Relaxed crystal structures

AgS (F-43m), relaxed in r2SCAN:
{"group": "F-43m", "cell": {"a": 5.65}, "sites": [["Ag", "4a", 0, 0, 0], ["S", "4c", 0.25, 0.25, 0.25]]}

TaS (R-3m), relaxed in r2SCAN:
{"group": "R-3m", "cell": {"a": 3.263, "c": 25.729}, "sites": [["Ta", "6c", 0, 0, 0.1229], ["S", "6c", 0, 0, 0.3959]]}

TlS (Fm-3m), relaxed in PBEsol:
{"group": "Fm-3m", "cell": {"a": 5.723}, "sites": [["Tl", "4a", 0, 0, 0], ["S", "4b", 0.5, 0.5, 0.5]]}

BiS (Fm-3m), relaxed in PBEsol:
{"group": "Fm-3m", "cell": {"a": 5.859}, "sites": [["Bi", "4a", 0, 0, 0], ["S", "4b", 0.5, 0.5, 0.5]]}

CuS (P4/nmm), relaxed in r2SCAN:
{"group": "P4/nmm", "origin": 1, "cell": {"a": 3.788, "c": 4.945}, "sites": [["Cu", "2a", 0, 0, 0], ["S", "2c", 0, 0.5, 0.2585]]}

LuS (P-6m2), relaxed in r2SCAN:
{"group": "P-6m2", "cell": {"a": 3.626, "c": 3.561}, "sites": [["Lu", "1a", 0, 0, 0], ["S", "1d", "1/3", "2/3", 0.5]]}
